Relaxed structures: I4/mmm Ba4Sb2O(001) on Immm Na2PtO2(011)

4 cells of Ba4Sb2O(001) on 7 of Na2PtO2(011), with [100] along [01-1]; the film is strained by +4.5% and −1.0% in the plane and −0.9% along its normal. The learned potential PET-MAD placed the film on the substrate, for up to three pairs of terminations. DFT then relaxed up to 6 Å on each side of the interface, with the rest of the substrate held and the rest of the film rigid, and the same atoms of each slab alone.

The interface (48 Ba, 70 Na, 82 O, 35 Pt and 24 Sb atoms), relaxed in r2SCAN+rVV10:
259
Lattice="0 10.3944 0 -10.9758 -5.1972 0 0 0 60.48" pbc="T T F"
Na -7.84 0.014 7.635
Na -4.704 0.014 7.635
Na -1.568 0.014 7.635
Na -9.408 5.211 7.635
Na -6.272 5.211 7.635
Na -3.136 5.211 7.635
Na 0 5.211 7.635
O -7.841 -3.687 8.257
O -9.409 1.511 8.257
O -6.274 1.511 8.257
O -3.138 1.511 8.257
O -0.002 1.511 8.257
O -4.705 6.708 8.257
O -1.57 6.708 8.257
Pt -9.411 -2.516 8.86
Pt -6.275 -2.516 8.86
Pt -7.843 2.682 8.86
Pt -4.707 2.682 8.86
Pt -1.571 2.682 8.86
Pt -3.139 7.879 8.86
Pt -0.003 7.879 8.86
O -7.844 -1.329 9.446
O -4.708 -1.329 9.446
O -9.412 3.868 9.446
O -6.276 3.868 9.446
O -3.14 3.868 9.446
O -0.004 3.868 9.446
O -1.572 9.065 9.446
Na -9.415 0.236 10.208
Na -6.279 0.236 10.208
Na -3.143 0.236 10.208
Na -0.007 0.236 10.208
Na -7.847 5.433 10.208
Na -4.711 5.433 10.208
Na -1.575 5.433 10.208
Na -7.841 -1.993 11.632
Na -4.705 -1.993 11.632
Na -9.409 3.204 11.632
Na -6.273 3.204 11.632
Na -3.138 3.204 11.632
Na -0.002 3.204 11.632
Na -1.569 8.401 11.632
O -9.408 -0.443 12.375
O -6.272 -0.443 12.375
O -3.136 -0.443 12.375
O -7.84 4.754 12.375
O -4.704 4.754 12.375
O -1.568 4.754 12.375
O 0 9.951 12.375
Pt -9.408 -4.449 12.953
Pt -7.84 0.749 12.953
Pt -4.704 0.749 12.953
Pt -1.568 0.749 12.953
Pt -6.272 5.946 12.953
Pt -3.136 5.946 12.953
Pt 0 5.946 12.953
O -7.84 -3.257 13.532
O -9.408 1.94 13.532
O -6.272 1.94 13.532
O -3.136 1.94 13.532
O 0 1.94 13.532
O -4.704 7.137 13.532
O -1.568 7.137 13.532
Na -9.408 -1.723 14.276
Na -6.272 -1.723 14.276
Na -7.84 3.474 14.276
Na -4.704 3.474 14.276
Na -1.568 3.474 14.276
Na -3.136 8.671 14.276
Na 0 8.671 14.276
Na -9.408 1.238 15.714
Na -6.272 1.238 15.714
Na -3.136 1.238 15.714
Na 0 1.238 15.714
Na -7.84 6.435 15.714
Na -4.704 6.435 15.714
Na -1.568 6.435 15.714
O -9.408 -2.425 16.458
O -6.272 -2.425 16.458
O -7.84 2.772 16.458
O -4.704 2.772 16.458
O -1.568 2.772 16.458
O -3.136 7.969 16.458
O 0 7.969 16.458
Pt -7.84 -1.233 17.037
Pt -4.704 -1.233 17.037
Pt -9.408 3.964 17.037
Pt -6.272 3.964 17.037
Pt -3.136 3.964 17.037
Pt 0 3.964 17.037
Pt -1.568 9.161 17.037
O -9.408 -0.042 17.615
O -6.272 -0.042 17.615
O -3.136 -0.042 17.615
O -7.84 5.155 17.615
O -4.704 5.155 17.615
O -1.568 5.155 17.615
O 0 10.353 17.615
Na -9.408 -3.705 18.36
Na -7.84 1.492 18.36
Na -4.704 1.492 18.36
Na -1.568 1.492 18.36
Na -6.272 6.689 18.36
Na -3.136 6.689 18.36
Na 0 6.689 18.36
Na -9.408 -0.744 19.797
Na -6.272 -0.744 19.797
Na -3.136 -0.744 19.797
Na -7.84 4.454 19.797
Na -4.704 4.453 19.797
Na -1.568 4.453 19.797
Na 0 9.651 19.797
O -9.408 -4.407 20.541
O -7.84 0.79 20.541
O -4.704 0.79 20.541
O -1.568 0.79 20.541
O -6.272 5.987 20.541
O -3.136 5.987 20.541
O 0 5.987 20.541
Pt -7.84 -3.215 21.12
Pt -9.408 1.982 21.12
Pt -6.272 1.982 21.12
Pt -3.136 1.982 21.12
Pt 0 1.982 21.12
Pt -4.704 7.179 21.12
Pt -1.568 7.179 21.12
O -9.41 -2.037 21.715
O -6.27 -2.026 21.687
O -10.974 3.158 21.713
O -7.842 3.171 21.687
O -4.702 3.16 21.715
O -1.568 3.175 21.686
O -3.138 8.355 21.713
Na -7.834 -0.477 22.412
Na -1.568 -0.485 22.416
Na -6.277 4.72 22.412
Na -3.136 4.725 22.448
Na 0 4.724 22.447
Na -4.7 -0.474 22.457
Na -9.411 4.723 22.456
Na -1.569 2.502 23.845
Na -9.419 -2.731 23.929
Na -6.279 -2.705 23.856
Na -10.965 2.461 23.931
Na -7.833 2.491 23.856
Na -4.693 2.465 23.93
Na -3.148 7.659 23.932
O -7.833 -1.101 24.567
O -4.714 -1.144 24.64
O -9.399 4.053 24.639
O -6.28 4.096 24.567
O -3.102 4.086 24.646
O -0.035 4.087 24.644
O -1.568 9.279 24.567
Pt -9.4 0.034 25.232
Pt -3.13 0.031 25.231
Pt -0.006 0.032 25.23
Pt -6.276 0.056 25.24
Pt -4.712 5.231 25.233
Pt -7.836 5.253 25.239
Pt -1.569 5.261 25.327
O -1.568 1.213 25.738
O -7.859 1.218 25.794
O -6.254 6.416 25.792
O -9.427 -4.015 25.977
O -10.918 1.188 26.002
O -4.685 1.18 25.981
O -3.194 6.386 26.003
Na -7.794 -2.41 26.46
Na -6.317 2.786 26.462
Na -3.006 2.759 26.483
Na -0.131 2.761 26.48
Na -9.258 2.852 26.492
Na -1.568 8.006 26.477
Na -4.856 8.05 26.494
Ba -10.02 0.485 28.457
Ba -4.082 5.681 28.459
Ba -4.43 0.476 28.584
Ba -9.676 5.672 28.568
Sb -6.962 -2.041 29.286
Sb -7.145 3.157 29.287
Sb -1.562 3.173 29.251
Sb -1.561 8.348 29.363
Ba -9.774 -2.048 31.725
Ba -4.33 3.151 31.723
Ba -7.079 0.554 31.793
O -4.321 0.559 31.831
Ba -1.563 0.564 31.777
Ba -9.802 3.142 31.752
Ba -7.028 5.752 31.795
Ba -4.301 8.338 31.751
Ba -1.563 5.745 31.866
O -9.785 5.757 31.862
O -9.812 0.538 32.01
O -4.293 5.735 32.005
Sb -7.051 -2.047 34.211
Sb -7.051 3.15 34.211
Sb -1.563 3.15 34.211
Sb -1.563 8.347 34.211
Ba -9.797 0.552 34.8
Ba -4.309 0.552 34.8
Ba -9.797 5.749 34.8
Ba -4.309 5.749 34.8
Ba -7.053 -2.047 37.7
Ba -1.565 3.15 37.7
Ba -7.053 3.15 37.7
Ba -1.565 8.347 37.7
Sb -9.796 0.551 38.289
Sb -4.308 0.551 38.289
Sb -9.796 5.748 38.289
Sb -4.308 5.748 38.289
Ba -9.796 -2.047 40.769
O -7.052 -2.047 40.769
Ba -7.052 0.552 40.769
Ba -1.564 0.552 40.769
Ba -9.796 3.15 40.769
O -7.052 3.15 40.769
Ba -4.308 3.15 40.769
O -1.564 3.15 40.769
Ba -7.052 5.749 40.769
Ba -1.564 5.749 40.769
Ba -4.308 8.347 40.769
O -1.564 8.347 40.769
Sb -9.795 0.551 43.249
Sb -4.308 0.551 43.249
Sb -9.795 5.748 43.249
Sb -4.308 5.748 43.249
Ba -7.053 -2.047 43.838
Ba -7.053 3.151 43.838
Ba -1.565 3.151 43.838
Ba -1.565 8.348 43.838
Ba -9.797 0.551 46.738
Ba -4.309 0.551 46.738
Ba -9.797 5.749 46.738
Ba -4.309 5.749 46.738
Sb -7.052 -2.047 47.327
Sb -7.052 3.15 47.327
Sb -1.564 3.15 47.327
Sb -1.564 8.347 47.327
Ba -9.786 -2.044 49.891
Ba -9.786 3.153 49.891
Ba -4.298 3.153 49.891
Ba -4.298 8.35 49.891
Ba -7.049 0.55 49.952
Ba -1.561 0.55 49.952
Ba -7.049 5.747 49.952
Ba -1.561 5.747 49.952
O -9.793 0.553 50.248
O -4.305 0.553 50.248
O -9.793 5.75 50.248
O -4.305 5.75 50.248
Sb -7.052 -2.048 52.313
Sb -7.052 3.149 52.313
Sb -1.564 3.149 52.313
Sb -1.564 8.346 52.313
Ba -9.796 0.554 52.859
Ba -4.308 0.554 52.859
Ba -9.796 5.751 52.859
Ba -4.308 5.751 52.859

The strained slab of I4/mmm Ba4Sb2O(001) alone (48 Ba, 12 O and 24 Sb atoms), relaxed in r2SCAN+rVV10:
84
Lattice="0 10.3944 0 -10.9758 -5.1972 0 0 0 38.4" pbc="T T F"
Ba -9.795 -4.604 7.13
Ba -9.792 0.592 7.13
Ba -4.306 0.593 7.129
Ba -4.309 5.79 7.13
Sb -7.051 -2.007 7.639
Sb -7.05 3.19 7.639
Sb -1.562 3.189 7.639
Sb -1.563 8.388 7.639
O -9.794 -4.605 9.73
O -9.793 0.592 9.731
O -4.305 0.592 9.73
O -4.306 5.789 9.73
Ba -7.052 0.591 10.013
Ba -1.563 0.591 10.012
Ba -7.051 5.789 10.013
Ba -1.564 5.789 10.011
Ba -9.797 -2.007 10.074
Ba -4.307 -2.006 10.072
Ba -9.795 3.191 10.072
Ba -4.306 3.19 10.073
Sb -7.05 -2.007 12.653
Sb -7.05 3.19 12.653
Sb -1.562 3.19 12.653
Sb -1.562 8.387 12.653
Ba -9.796 -4.605 13.242
Ba -9.796 0.592 13.242
Ba -4.308 0.592 13.242
Ba -4.308 5.789 13.242
Ba -7.052 -2.007 16.141
Ba -7.052 3.19 16.141
Ba -1.564 3.19 16.141
Ba -1.564 8.387 16.141
Sb -9.795 -4.606 16.73
Sb -9.795 0.591 16.73
Sb -4.307 0.591 16.73
Sb -4.307 5.789 16.73
Ba -9.795 -2.007 19.21
O -7.051 -2.007 19.21
Ba -4.307 -2.007 19.21
Ba -7.051 0.592 19.21
Ba -1.563 0.592 19.21
Ba -9.795 3.19 19.21
O -7.051 3.19 19.21
Ba -4.307 3.19 19.21
O -1.563 3.19 19.21
Ba -7.051 5.789 19.21
Ba -1.563 5.789 19.21
O -1.563 8.387 19.21
Sb -9.794 -4.606 21.691
Sb -9.794 0.591 21.691
Sb -4.306 0.591 21.691
Sb -4.306 5.788 21.691
Ba -7.052 -2.006 22.279
Ba -7.052 3.191 22.279
Ba -1.564 3.191 22.279
Ba -1.564 8.388 22.279
Ba -9.796 -4.606 25.179
Ba -9.796 0.592 25.179
Ba -4.308 0.592 25.179
Ba -4.308 5.789 25.179
Sb -7.051 -2.007 25.768
Sb -7.051 3.19 25.768
Sb -1.563 3.19 25.768
Sb -1.563 8.387 25.768
Ba -9.785 -2.004 28.333
Ba -4.298 -2.004 28.333
Ba -9.785 3.193 28.333
Ba -4.298 3.193 28.333
Ba -7.048 0.59 28.394
Ba -1.56 0.59 28.394
Ba -7.048 5.787 28.394
Ba -1.56 5.787 28.394
O -9.792 -4.604 28.689
O -9.792 0.593 28.689
O -4.304 0.593 28.689
O -4.304 5.791 28.689
Sb -7.051 -2.008 30.754
Sb -7.051 3.189 30.754
Sb -1.563 3.189 30.754
Sb -1.563 8.386 30.754
Ba -9.795 -4.603 31.301
Ba -9.795 0.594 31.301
Ba -4.307 0.594 31.301
Ba -4.307 5.792 31.301
